Relaxed structures from a DFT study of interstitial H in amorphous In-Ga oxide (In:Ga = 1:5)

They can include metastable forms and reference structures, such as a clean host or a free molecule. Learned potentials proposed many of the starting structures, and made any amorphous part.

A periodic cell (Ga60HIn12O108, charge +1), relaxed in r2SCAN:
181
Lattice="12.9808 0 0 0 12.9808 0 0 0 12.9808" pbc="T T T"
O 6.347 9.798 0.044
Ga 0.995 10.413 0.085
O 12.781 11.833 0.107
O 10.414 8.328 0.4
Ga 0.648 7.343 0.637
O 8.442 0.678 0.657
O 4.533 2.101 0.786
O 2.467 7.369 0.816
O 2.128 3.666 0.892
O 12.295 4.287 0.9
Ga 5.795 6.217 0.917
O 0.372 1.732 0.982
O 7.689 3.733 1.092
O 9.1 10.838 1.069
Ga 12.705 0.079 1.458
In 10.671 6.509 1.538
O 5.128 7.852 1.491
Ga 3.889 3.637 1.58
Ga 5.047 0.373 1.728
Ga 7.699 1.984 1.717
In 10.818 2.791 1.653
O 10.959 0.623 1.765
Ga 10.147 9.498 1.811
Ga 5.773 9.68 1.801
O 1.477 10.317 1.811
Ga 9.489 12.519 1.765
O 7.406 6.217 1.918
O 12.694 6.889 2.112
O 5.964 11.678 2.099
Ga 0.676 3.445 2.231
O 4.714 5.209 2.156
Ga 3.442 8.04 2.263
O 10.052 4.768 2.445
O 4.027 9.825 2.482
O 3.438 12.897 2.62
O 6.347 1.323 2.735
Ga 8.064 4.642 2.835
O 11.085 10.661 2.857
Ga 2.808 11.146 2.867
O 8.985 2.492 3.006
O 9.844 7.989 2.973
O 0.381 12.548 3.057
O 7.08 9.55 3.193
O 12.007 2.957 3.345
O 3.703 3.106 3.396
O 1.15 4.878 3.433
Ga 7.088 11.432 3.485
O 8.701 12.255 3.457
O 1.382 2.193 3.624
In 7.711 7.546 3.574
In 0.053 10.453 3.642
O 6.522 3.937 3.83
Ga 0.809 6.83 3.786
O 2.555 7.516 3.766
Ga 3.002 1.314 3.857
Ga 5.166 5.227 3.964
O 12.703 8.407 4.243
O 8.497 5.708 4.306
In 12.682 1.052 4.393
In 11.117 4.552 4.365
O 5.819 6.907 4.427
O 2.014 10.494 4.408
Ga 6.191 2.245 4.474
Ga 2.421 4.018 4.533
Ga 10.937 8.076 4.58
Ga 9.305 1.922 4.748
O 10.645 0.737 4.893
O 4.714 1.23 4.884
In 10.188 11.599 4.858
O 2.586 0.03 5.237
O 3.755 5.236 5.18
O 6.17 11.743 5.199
O 10.043 9.466 5.338
O 12.223 11.547 5.332
O 7.657 1.522 5.43
O 10.953 6.389 5.358
H 5.937 10.819 5.457
O 9.688 3.589 5.639
O 1.073 6.275 5.615
Ga 4.369 12.585 5.755
O 8.012 7.755 5.905
In 2.99 7.137 5.989
O 2.431 2.907 6.075
O 12.224 3.966 6.219
Ga 6.222 7.226 6.211
Ga 2.314 10.434 6.219
In 8.931 5.786 6.316
O 0.253 1.175 6.38
O 5.851 3.027 6.49
Ga 8.608 9.429 6.528
O 4.068 10.884 6.482
O 8.843 11.387 6.542
Ga 4.082 2.571 6.825
O 1.701 8.775 6.753
Ga 1.898 0.452 6.925
Ga 0.018 5.529 6.862
O 4.747 8.061 6.858
O 6.774 9.869 6.913
O 6.863 5.728 7.116
Ga 12.546 11.578 7.108
Ga 7.14 11.712 7.21
Ga 7.488 2.02 7.255
Ga 10.602 3.398 7.341
O 1.391 11.665 7.327
O 4.029 0.7 7.365
Ga 0.556 2.739 7.372
O 9.394 1.938 7.662
Ga 0.224 8.463 7.831
O 12.059 9.87 7.759
O 6.985 0.41 8.013
Ga 5.901 4.454 8.018
O 10.097 5.118 8.022
O 12.298 6.81 7.984
Ga 5.157 9.612 7.984
O 1.019 4.425 8.06
O 4.109 3.856 8.231
O 2.779 6.572 8.156
O 11.374 12.417 8.237
O 9.166 9.096 8.29
O 11.941 2.618 8.421
O 1.744 1.599 8.46
O 5.688 11.373 8.587
O 7.125 3.205 8.688
Ga 10.142 0.693 8.805
Ga 2.632 4.85 8.775
In 10.407 10.634 8.914
Ga 4.569 12.798 8.907
O 3.491 9.512 8.984
Ga 11.145 6.072 9.339
Ga 2.735 7.886 9.405
O 9.014 12.243 9.399
O 0.923 8.399 9.579
Ga 8.018 8.556 9.6
O 6.209 8.652 9.56
O 2.937 12.34 9.661
O 5.742 5.382 9.767
Ga 7.244 12.906 9.916
Ga 1.736 0.714 10.083
O 8.664 6.86 10.137
Ga 11.947 2.751 10.249
O 5.42 0.603 10.301
O 10.493 1.657 10.373
Ga 2.937 10.645 10.368
Ga 7.032 2.869 10.472
O 11.572 4.685 10.541
O 0.03 0.503 10.631
O 2.818 4.86 10.614
O 11.311 7.536 10.564
Ga 7.207 5.946 10.731
O 11.613 10.464 10.668
O 7.903 1.364 10.95
Ga 12.674 8.909 10.869
Ga 4.586 4.596 11.008
O 3.451 7.567 11.079
O 8.939 9.178 11.104
O 7.894 4.311 11.226
O 7.157 11.601 11.21
O 5.364 2.978 11.251
O 1.395 10.559 11.294
O 0.383 3.125 11.4
Ga 12.067 12.144 11.393
O 2.689 1.477 11.549
In 5.336 8.498 11.542
O 4.327 10.363 11.502
Ga 9.808 7.592 11.716
Ga 9.477 1.226 11.95
Ga 4.562 1.408 11.923
In 8.921 10.976 12.014
O 10.317 12.532 12.003
Ga 12.652 4.703 12.114
O 0.842 6.128 12.2
Ga 2.757 6.224 12.193
O 6.507 6.853 12.18
Ga 5.684 11.346 12.245
Ga 1.514 2.358 12.668
O 10.015 2.851 12.721
Ga 8.883 4.317 12.748
O 4.347 5.329 12.695
O 9.78 5.914 12.679
O 0.068 8.82 12.697
O 4.95 12.839 12.908

A periodic cell (Ga60HIn12O108, charge +1), relaxed in HSE06:
181
Lattice="12.9808 0 0 0 12.9808 0 0 0 12.9808" pbc="T T T"
O 6.305 9.786 0.046
Ga 0.98 10.407 0.084
O 12.773 11.828 0.104
O 10.407 8.328 0.407
Ga 0.641 7.334 0.632
O 8.446 0.688 0.664
O 4.544 2.094 0.783
O 2.458 7.39 0.805
O 2.134 3.638 0.894
O 12.315 4.237 0.902
Ga 5.783 6.23 0.924
O 0.397 1.698 0.989
O 7.715 3.736 1.112
O 9.113 10.847 1.06
Ga 12.696 0.067 1.462
O 5.121 7.843 1.543
Ga 3.889 3.618 1.58
In 10.647 6.526 1.554
Ga 5.047 0.369 1.731
O 10.953 0.625 1.746
Ga 7.709 1.989 1.73
In 10.817 2.792 1.664
Ga 10.141 9.503 1.809
Ga 5.755 9.676 1.807
O 1.457 10.348 1.811
Ga 9.481 12.526 1.77
O 7.399 6.221 1.922
O 4.731 5.182 2.143
O 12.682 6.86 2.095
O 5.958 11.675 2.103
Ga 0.685 3.435 2.231
Ga 3.423 8.053 2.259
O 10.061 4.778 2.457
O 4.001 9.836 2.457
O 3.443 12.902 2.634
O 6.351 1.325 2.731
Ga 8.061 4.654 2.84
O 11.083 10.649 2.86
Ga 2.795 11.157 2.861
O 9.001 2.485 3.013
O 9.822 7.998 2.969
O 0.339 12.551 3.076
O 7.063 9.544 3.191
O 12.003 2.962 3.351
O 3.7 3.099 3.391
O 1.152 4.87 3.436
Ga 7.076 11.423 3.49
O 8.697 12.227 3.452
O 1.382 2.186 3.621
In 7.692 7.545 3.573
In 0.042 10.457 3.65
O 6.524 3.93 3.833
Ga 0.801 6.827 3.776
O 2.538 7.524 3.757
Ga 3.005 1.318 3.872
Ga 5.169 5.222 3.952
O 12.682 8.402 4.205
O 8.481 5.718 4.311
In 12.673 1.075 4.384
In 11.116 4.551 4.372
O 5.827 6.89 4.435
O 2.002 10.512 4.403
Ga 6.209 2.236 4.475
Ga 2.433 4.017 4.525
Ga 10.922 8.081 4.569
Ga 9.318 1.923 4.754
O 10.647 0.726 4.878
O 4.725 1.24 4.898
In 10.179 11.593 4.858
O 2.609 0.028 5.247
O 3.749 5.252 5.154
O 6.156 11.744 5.191
O 10.931 6.392 5.336
O 10.024 9.46 5.336
O 12.196 11.508 5.345
O 7.672 1.53 5.437
H 5.972 10.822 5.487
O 9.699 3.591 5.64
O 1.066 6.293 5.606
Ga 4.384 12.587 5.767
O 8.003 7.753 5.921
In 2.983 7.142 5.973
O 2.465 2.896 6.053
O 12.218 3.981 6.224
Ga 6.218 7.211 6.215
Ga 2.305 10.442 6.21
In 8.932 5.798 6.31
O 0.261 1.197 6.358
O 5.877 3.019 6.506
Ga 8.596 9.431 6.529
O 4.058 10.883 6.492
O 8.832 11.384 6.532
O 1.695 8.781 6.744
Ga 4.105 2.561 6.813
O 4.742 8.059 6.838
Ga 1.889 0.453 6.912
Ga 0.042 5.523 6.859
O 6.758 9.887 6.887
O 6.871 5.722 7.118
Ga 12.532 11.556 7.112
Ga 7.155 11.713 7.24
Ga 7.497 2.018 7.265
Ga 10.603 3.416 7.345
O 1.374 11.671 7.307
O 4.05 0.7 7.372
Ga 0.553 2.735 7.378
O 9.405 1.947 7.67
Ga 0.228 8.46 7.83
O 12.055 9.857 7.778
Ga 5.128 9.636 7.935
O 7.002 0.41 8.03
O 1.052 4.417 8.03
Ga 5.92 4.445 8.024
O 10.101 5.137 8.02
O 12.321 6.797 7.983
O 2.778 6.58 8.14
O 4.125 3.865 8.206
O 11.357 12.406 8.228
O 9.142 9.13 8.299
O 1.739 1.584 8.447
O 11.946 2.646 8.424
O 5.691 11.375 8.577
O 7.137 3.201 8.703
Ga 10.139 0.69 8.809
Ga 2.657 4.856 8.754
In 10.408 10.633 8.927
Ga 4.578 12.798 8.912
O 3.49 9.512 8.978
Ga 11.173 6.068 9.338
Ga 2.737 7.887 9.392
O 9.012 12.243 9.399
O 0.925 8.394 9.574
Ga 8.019 8.568 9.618
O 6.217 8.656 9.562
O 2.942 12.338 9.654
O 5.752 5.366 9.779
Ga 7.252 12.918 9.937
Ga 1.74 0.709 10.076
Ga 11.942 2.766 10.249
O 8.646 6.878 10.176
O 5.426 0.591 10.311
O 10.508 1.652 10.374
Ga 2.937 10.646 10.361
Ga 7.032 2.882 10.487
O 11.593 4.689 10.549
O 0.044 0.475 10.621
O 2.827 4.876 10.588
O 11.312 7.535 10.556
O 11.629 10.466 10.657
Ga 7.194 5.956 10.757
Ga 12.681 8.912 10.863
O 7.915 1.381 10.952
Ga 4.58 4.592 11.01
O 3.451 7.576 11.065
O 8.964 9.197 11.104
O 5.354 2.971 11.243
O 7.166 11.618 11.237
O 7.876 4.323 11.259
O 1.41 10.534 11.303
O 0.379 3.102 11.405
Ga 12.066 12.142 11.394
O 2.689 1.47 11.545
In 5.331 8.511 11.51
O 4.34 10.372 11.472
Ga 9.818 7.595 11.717
Ga 4.559 1.401 11.927
Ga 9.484 1.231 11.955
In 8.925 10.983 12.018
O 10.312 12.531 11.985
Ga 12.674 4.681 12.127
O 0.853 6.109 12.214
Ga 2.76 6.242 12.183
O 6.47 6.866 12.187
Ga 5.679 11.345 12.248
Ga 1.513 2.334 12.672
O 10.015 2.851 12.734
O 4.331 5.337 12.686
O 9.787 5.919 12.696
O 0.064 8.81 12.69
Ga 8.894 4.322 12.759
O 4.943 12.833 12.914

A periodic cell (Ga60HIn12O108, charge -1), relaxed in r2SCAN:
181
Lattice="12.9808 0 0 0 12.9808 0 0 0 12.9808" pbc="T T T"
Ga 1.343 10.588 0.018
H 2.803 11.161 0.019
O 6.188 9.823 0.078
O 12.925 11.869 0.051
O 10.679 8.347 0.494
Ga 0.723 7.514 0.628
O 8.436 0.714 0.661
O 4.513 2.09 0.758
O 2.547 7.37 0.814
O 0.287 1.754 0.934
O 2.07 3.647 0.876
O 12.258 4.34 0.923
Ga 5.894 6.256 1.031
O 9.159 10.839 0.956
O 7.691 3.793 1.104
Ga 12.66 0.072 1.411
Ga 3.884 3.709 1.439
In 10.785 6.497 1.619
O 5.196 7.869 1.637
Ga 5.051 0.346 1.718
Ga 7.677 2.027 1.698
In 10.796 2.786 1.653
O 10.917 0.601 1.788
Ga 10.145 9.516 1.814
Ga 9.421 12.497 1.774
Ga 5.746 9.762 1.877
O 1.315 10.222 1.893
O 7.512 6.258 1.962
O 4.789 5.214 2.142
O 12.796 6.952 2.096
Ga 0.652 3.436 2.21
O 5.942 11.697 2.232
Ga 3.456 8.055 2.286
O 10.09 4.779 2.515
O 3.965 9.852 2.482
O 3.419 12.898 2.585
O 6.326 1.358 2.718
Ga 2.688 11.144 2.804
Ga 8.111 4.658 2.876
O 10.996 10.691 2.912
O 8.964 2.517 3.001
O 9.839 8.003 2.991
O 0.365 12.555 3.006
O 11.992 2.91 3.334
O 3.637 3.168 3.277
O 7.059 9.587 3.274
O 1.049 4.87 3.46
O 8.649 12.216 3.466
O 1.362 2.19 3.602
In 7.707 7.584 3.619
In 12.972 10.429 3.584
Ga 6.983 11.468 3.709
Ga 3.004 1.349 3.775
O 6.544 3.941 3.839
Ga 0.788 6.854 3.798
O 2.549 7.498 3.776
Ga 5.17 5.206 3.965
O 8.478 5.73 4.345
O 12.663 8.399 4.271
In 12.673 1.009 4.369
In 11.209 4.536 4.382
O 1.926 10.533 4.385
Ga 6.236 2.242 4.465
Ga 2.385 4.007 4.486
O 5.836 6.872 4.457
Ga 10.906 8.065 4.619
Ga 9.328 1.935 4.734
O 10.637 0.724 4.891
O 4.652 1.415 4.898
In 10.149 11.587 4.869
O 3.734 5.206 5.144
O 2.639 0.051 5.175
O 12.206 11.56 5.306
O 6.215 12.067 5.316
O 7.692 1.552 5.438
O 10.958 6.366 5.361
O 10.042 9.45 5.412
O 9.73 3.587 5.613
O 1.031 6.269 5.635
Ga 4.434 12.601 5.66
In 2.962 7.106 5.96
O 8.034 7.731 5.961
O 2.401 2.929 6.056
O 12.247 3.969 6.233
Ga 6.233 7.221 6.241
Ga 2.213 10.427 6.154
In 8.924 5.751 6.329
O 3.985 10.849 6.293
O 0.279 1.162 6.352
O 5.909 3.026 6.518
Ga 8.582 9.42 6.583
O 8.826 11.369 6.587
Ga 4.112 2.56 6.702
O 1.654 8.761 6.712
O 4.705 8.055 6.757
Ga 1.967 0.486 6.869
Ga 12.944 5.568 6.916
O 6.766 9.794 6.949
Ga 7.019 11.71 7.033
Ga 12.592 11.664 7.064
O 6.848 5.725 7.158
O 4.057 0.691 7.306
Ga 7.513 1.988 7.28
Ga 0.582 2.753 7.335
Ga 10.614 3.404 7.327
O 1.429 11.707 7.296
Ga 4.928 9.78 7.544
O 9.424 1.945 7.66
Ga 0.2 8.455 7.832
O 12.138 9.954 7.787
Ga 5.901 4.407 8.029
O 10.076 5.094 8.006
O 12.17 6.857 7.983
O 7.066 0.36 8.052
O 0.998 4.446 8.072
O 2.849 6.536 8.107
O 4.101 3.807 8.163
O 11.413 12.509 8.172
O 9.23 9.143 8.344
O 1.776 1.623 8.415
O 11.956 2.616 8.412
O 5.579 11.368 8.392
O 7.167 3.189 8.701
Ga 2.652 4.818 8.727
Ga 10.24 0.785 8.843
O 3.499 9.475 8.844
In 10.453 10.741 8.821
Ga 4.604 12.828 8.875
Ga 10.934 6.185 9.419
Ga 2.788 7.851 9.357
O 0.971 8.295 9.526
O 9.165 12.325 9.534
O 2.968 12.378 9.622
Ga 8.288 8.457 9.713
O 5.737 5.277 9.782
O 6.574 7.946 9.92
Ga 7.33 12.943 9.928
Ga 1.758 0.736 10.037
O 9.007 6.738 10.129
Ga 11.94 2.901 10.228
Ga 2.918 10.635 10.217
O 5.461 0.51 10.321
O 10.506 1.786 10.391
Ga 7.089 2.97 10.501
O 0.054 0.562 10.585
O 11.541 4.78 10.564
O 2.817 4.852 10.559
Ga 7.169 6.143 10.628
O 11.456 7.653 10.622
O 11.502 10.538 10.697
Ga 12.849 9.099 10.829
O 1.241 10.59 10.933
O 7.921 1.424 10.975
Ga 4.569 4.543 11.028
O 3.478 7.535 11.061
O 5.388 2.931 11.226
O 7.884 4.461 11.22
O 4.471 10.35 11.17
O 7.267 11.547 11.153
O 8.955 9.093 11.314
O 0.366 3.209 11.4
Ga 12.162 12.176 11.378
O 2.692 1.496 11.528
In 5.346 8.452 11.618
Ga 10.043 7.642 11.837
Ga 4.58 1.382 11.921
In 9.159 11.048 11.859
Ga 9.506 1.297 11.965
Ga 12.639 4.784 12.142
Ga 5.711 11.339 12.106
O 10.442 12.667 12.065
O 0.842 6.187 12.245
Ga 2.736 6.195 12.18
O 6.407 6.716 12.27
Ga 1.472 2.354 12.632
O 0.335 8.985 12.634
O 9.976 2.932 12.742
Ga 8.861 4.426 12.745
O 4.192 5.142 12.74
O 9.849 5.975 12.77
O 5.072 12.829 12.892

A periodic cell (Ga60HIn12O108, charge -1), relaxed in HSE06:
181
Lattice="12.9808 0 0 0 12.9808 0 0 0 12.9808" pbc="T T T"
Ga 1.336 10.582 0.026
H 2.802 11.158 0.039
O 6.171 9.817 0.086
O 12.915 11.861 0.057
O 10.651 8.354 0.506
Ga 0.719 7.491 0.623
O 8.431 0.727 0.666
O 4.524 2.087 0.746
O 2.542 7.371 0.808
O 0.303 1.724 0.936
O 2.069 3.619 0.873
O 12.276 4.29 0.919
O 9.154 10.851 0.976
O 7.721 3.81 1.122
Ga 5.933 6.288 1.069
Ga 12.656 0.063 1.419
Ga 3.889 3.712 1.406
In 10.751 6.528 1.639
Ga 5.052 0.352 1.716
Ga 7.69 2.044 1.706
In 10.807 2.788 1.656
O 5.194 7.876 1.668
O 10.911 0.608 1.76
Ga 10.142 9.529 1.826
Ga 9.411 12.515 1.782
Ga 5.739 9.768 1.89
O 1.3 10.258 1.904
O 7.545 6.285 1.983
O 4.83 5.2 2.114
O 12.779 6.922 2.078
Ga 0.662 3.439 2.207
O 5.937 11.7 2.242
Ga 3.444 8.067 2.276
O 10.104 4.793 2.519
O 3.951 9.86 2.464
O 3.423 12.909 2.592
O 6.333 1.369 2.708
Ga 2.686 11.157 2.801
Ga 8.125 4.671 2.887
O 10.998 10.69 2.922
O 8.982 2.519 3.005
O 9.832 8.02 3.003
O 0.323 12.57 3.031
O 11.99 2.926 3.341
O 3.643 3.178 3.254
O 7.051 9.589 3.283
O 1.07 4.874 3.449
O 8.647 12.209 3.467
O 1.367 2.197 3.59
In 7.717 7.595 3.644
In 12.969 10.443 3.595
Ga 6.98 11.469 3.714
Ga 3.01 1.366 3.775
O 6.556 3.944 3.841
Ga 0.785 6.851 3.781
O 2.537 7.512 3.763
Ga 5.178 5.205 3.944
O 12.656 8.399 4.231
In 12.668 1.049 4.361
In 11.184 4.537 4.391
O 8.493 5.736 4.359
O 1.922 10.558 4.382
Ga 6.249 2.242 4.459
Ga 2.406 4.017 4.467
O 5.862 6.858 4.453
Ga 10.911 8.073 4.626
Ga 9.335 1.93 4.737
O 10.641 0.717 4.871
O 4.662 1.427 4.895
In 10.146 11.583 4.867
O 3.736 5.234 5.11
O 2.648 0.072 5.177
O 12.182 11.519 5.325
O 6.197 12.064 5.314
O 7.699 1.556 5.436
O 10.958 6.371 5.354
O 10.04 9.442 5.425
O 9.73 3.58 5.62
O 1.024 6.291 5.622
Ga 4.429 12.614 5.667
In 2.951 7.118 5.942
O 2.432 2.936 6.03
O 8.028 7.736 5.971
Ga 2.204 10.438 6.148
O 12.231 3.984 6.234
Ga 6.227 7.216 6.236
O 0.279 1.2 6.33
In 8.923 5.769 6.337
O 3.971 10.86 6.295
O 5.927 3.019 6.525
O 8.793 11.366 6.538
Ga 8.577 9.43 6.591
Ga 4.127 2.559 6.689
O 4.698 8.06 6.724
O 1.647 8.774 6.709
Ga 1.946 0.496 6.852
Ga 12.948 5.571 6.898
O 6.758 9.791 6.961
Ga 7.006 11.708 7.025
Ga 12.57 11.627 7.075
O 6.85 5.729 7.158
O 4.062 0.701 7.305
Ga 7.516 1.982 7.282
Ga 0.573 2.761 7.339
Ga 10.608 3.415 7.334
O 1.406 11.72 7.273
Ga 4.919 9.784 7.526
O 9.429 1.947 7.669
Ga 0.209 8.447 7.842
O 12.133 9.933 7.816
O 1.022 4.45 8.03
Ga 5.918 4.403 8.029
O 10.072 5.11 8.005
O 12.188 6.845 7.988
O 7.074 0.355 8.051
O 4.117 3.823 8.137
O 2.855 6.551 8.087
O 11.389 12.485 8.167
O 1.762 1.612 8.405
O 11.958 2.649 8.416
O 9.209 9.173 8.359
O 5.568 11.376 8.373
O 7.176 3.187 8.705
Ga 2.669 4.83 8.69
Ga 10.219 0.763 8.842
O 3.514 9.466 8.849
In 10.467 10.723 8.872
Ga 4.599 12.83 8.868
Ga 10.954 6.179 9.427
Ga 2.799 7.845 9.355
O 0.983 8.286 9.529
O 9.152 12.308 9.525
O 2.967 12.368 9.612
Ga 8.296 8.452 9.727
O 5.75 5.262 9.795
Ga 7.324 12.942 9.929
Ga 1.756 0.724 10.029
O 6.589 7.94 9.963
Ga 11.93 2.897 10.23
O 9.007 6.741 10.157
Ga 2.934 10.63 10.217
O 5.456 0.498 10.317
O 10.518 1.761 10.389
Ga 7.088 2.976 10.504
O 2.821 4.866 10.515
O 0.062 0.523 10.579
O 11.546 4.772 10.575
O 11.464 7.645 10.623
Ga 7.162 6.141 10.656
O 11.545 10.527 10.695
Ga 12.875 9.094 10.837
O 7.927 1.428 10.963
Ga 4.554 4.525 11.014
O 1.277 10.554 10.955
O 3.486 7.525 11.059
O 5.379 2.918 11.205
O 7.877 4.46 11.244
O 4.476 10.338 11.175
O 7.253 11.559 11.17
O 8.991 9.111 11.303
O 0.36 3.183 11.399
Ga 12.149 12.17 11.392
O 2.688 1.485 11.52
In 5.338 8.447 11.626
Ga 10.056 7.643 11.838
Ga 4.575 1.374 11.917
In 9.11 11.049 11.897
Ga 9.503 1.291 11.964
O 10.415 12.644 12.046
Ga 12.652 4.756 12.15
Ga 5.697 11.334 12.115
Ga 2.734 6.186 12.168
O 0.847 6.163 12.251
O 6.37 6.705 12.291
Ga 1.468 2.33 12.634
O 0.33 8.969 12.646
O 4.138 5.089 12.723
O 9.975 2.921 12.751
Ga 8.88 4.425 12.75
O 9.859 5.979 12.784
O 5.062 12.823 12.894

A periodic cell (Ga60HIn12O108, charge -1), relaxed in r2SCAN:
181
Lattice="12.9808 0 0 0 12.9808 0 0 0 12.9808" pbc="T T T"
Ga 1.148 10.443 0.23
O 6.842 10.7 0.262
O 12.733 11.7 0.28
O 5.935 8.266 0.46
O 8.382 0.704 0.62
O 4.423 2.342 0.6
O 10.585 8.319 0.582
O 1.868 3.692 0.726
Ga 0.643 7.321 0.695
O 2.462 7.202 0.824
O 0.339 1.684 0.948
O 12.193 4.269 0.921
Ga 6.214 6.485 0.859
O 7.722 3.855 1.01
O 9.406 10.88 1.085
Ga 3.651 3.868 1.226
Ga 12.66 0.077 1.503
Ga 4.898 0.779 1.55
Ga 7.644 2.08 1.613
Ga 5.98 9.757 1.609
O 10.905 0.633 1.747
In 10.741 2.808 1.669
In 10.61 6.513 1.715
Ga 9.401 12.579 1.776
O 7.739 6.385 1.883
Ga 10.233 9.514 1.945
O 1.585 10.273 1.972
Ga 0.614 3.399 2.166
O 4.949 6.385 2.212
O 12.67 6.928 2.163
O 4.214 9.311 2.214
Ga 3.543 7.574 2.277
O 5.747 11.726 2.339
O 3.408 0.194 2.358
O 6.257 1.48 2.626
O 10.136 4.755 2.623
Ga 8.115 4.691 2.834
H 4.892 11.721 2.832
O 8.921 2.532 2.925
O 3.585 4.27 2.984
O 11.103 10.668 3.043
O 9.824 8.055 3.115
O 7.113 9.593 3.144
Ga 3.065 10.52 3.114
O 0.385 12.628 3.105
O 12.049 2.771 3.315
O 8.617 12.239 3.426
O 1.63 2.425 3.546
O 6.381 4.102 3.551
O 0.733 4.883 3.594
In 7.673 7.595 3.703
In 0.073 10.511 3.678
Ga 7.022 11.418 3.725
Ga 2.931 1.162 3.801
Ga 4.986 5.371 3.848
O 2.526 7.392 3.804
Ga 0.735 6.884 3.902
O 8.348 5.713 4.343
O 12.669 8.421 4.326
Ga 6.103 2.465 4.39
In 11.524 4.554 4.385
In 12.593 0.989 4.461
Ga 2.332 4.065 4.472
O 5.801 6.971 4.581
O 1.867 10.136 4.565
Ga 9.292 1.996 4.678
O 4.323 2.079 4.678
Ga 10.921 8.098 4.718
O 10.548 0.724 4.881
In 10.135 11.581 4.861
Ga 4.156 11.653 4.934
O 6.011 11.978 5.187
O 2.714 12.897 5.165
O 7.598 1.657 5.265
O 3.74 5.198 5.293
O 10.924 6.362 5.341
O 12.2 11.637 5.358
O 9.86 3.612 5.491
O 10.125 9.493 5.556
O 1.024 6.272 5.758
O 8.076 7.774 5.975
O 2.218 3.079 6.135
In 2.978 6.997 6.131
O 8.526 11.362 6.244
O 0.385 1.099 6.334
O 12.327 3.985 6.32
In 8.982 5.741 6.264
Ga 6.268 7.226 6.343
O 5.897 3.089 6.402
Ga 2.092 10.224 6.36
O 3.881 10.523 6.389
Ga 4.026 2.651 6.557
Ga 8.559 9.481 6.605
Ga 2.098 0.41 6.897
Ga 6.788 11.694 6.915
O 4.705 7.89 7.033
O 1.654 8.608 7.037
O 6.695 9.728 7.029
Ga 7.449 1.99 7.13
Ga 0.112 5.509 7.125
Ga 12.603 11.682 7.112
Ga 10.628 3.399 7.243
O 6.959 5.717 7.178
O 3.926 0.887 7.301
O 1.44 11.655 7.339
Ga 0.647 2.704 7.358
O 9.392 1.956 7.522
Ga 4.917 9.678 7.704
O 12.098 9.959 7.817
O 6.946 0.371 7.873
Ga 5.893 4.389 7.931
O 10.063 5.044 7.979
Ga 0.093 8.439 8.004
O 4.092 3.834 8.08
O 12.178 6.796 8.121
O 0.99 4.342 8.331
O 2.673 6.472 8.279
O 5.46 11.412 8.339
O 11.531 12.535 8.287
O 11.899 2.524 8.357
O 9.203 9.329 8.387
O 1.63 1.474 8.493
O 7.131 3.126 8.591
Ga 10.273 0.843 8.715
Ga 4.556 12.954 8.745
Ga 2.71 4.73 8.89
In 10.524 10.805 9.016
O 3.639 9.415 9.149
O 9.137 12.402 9.223
Ga 10.84 6.117 9.415
Ga 2.696 7.853 9.438
O 5.783 5.282 9.629
O 3.012 12.309 9.646
O 0.934 8.464 9.694
Ga 8.303 8.544 9.718
Ga 7.362 12.96 9.7
O 6.619 7.939 9.932
O 9.021 6.781 9.983
Ga 1.716 0.591 10.087
O 5.436 0.637 10.196
Ga 11.879 2.919 10.155
O 10.535 1.708 10.359
Ga 7.137 2.922 10.38
Ga 7.299 6.034 10.359
Ga 3.133 10.67 10.462
O 11.434 4.738 10.573
O 3.042 4.807 10.701
O 11.394 7.566 10.709
O 11.722 10.466 10.732
O 7.189 11.506 10.811
O 0.13 0.426 10.93
O 7.918 1.357 10.881
O 8.118 4.377 10.952
Ga 12.704 8.889 11.003
O 3.413 7.471 11.124
Ga 4.882 4.795 11.238
O 5.533 3.075 11.262
O 0.291 3.177 11.343
O 8.972 9.093 11.346
O 2.685 1.514 11.463
In 5.293 8.342 11.484
O 1.674 10.684 11.507
O 4.575 10.327 11.561
Ga 12.042 12.105 11.57
Ga 4.572 1.55 11.732
Ga 9.489 1.225 11.885
Ga 9.997 7.637 11.922
O 10.231 12.49 11.933
O 6.265 6.123 11.992
Ga 5.805 11.596 12.039
Ga 12.551 4.709 12.145
O 0.743 6.132 12.198
Ga 2.653 6.076 12.175
In 8.693 10.973 12.167
Ga 1.384 2.27 12.54
Ga 8.886 4.365 12.595
O 9.965 2.851 12.711
O 5.117 0.097 12.802
O 9.812 5.951 12.76
O 0.218 8.862 12.779
O 4.12 5.164 12.956
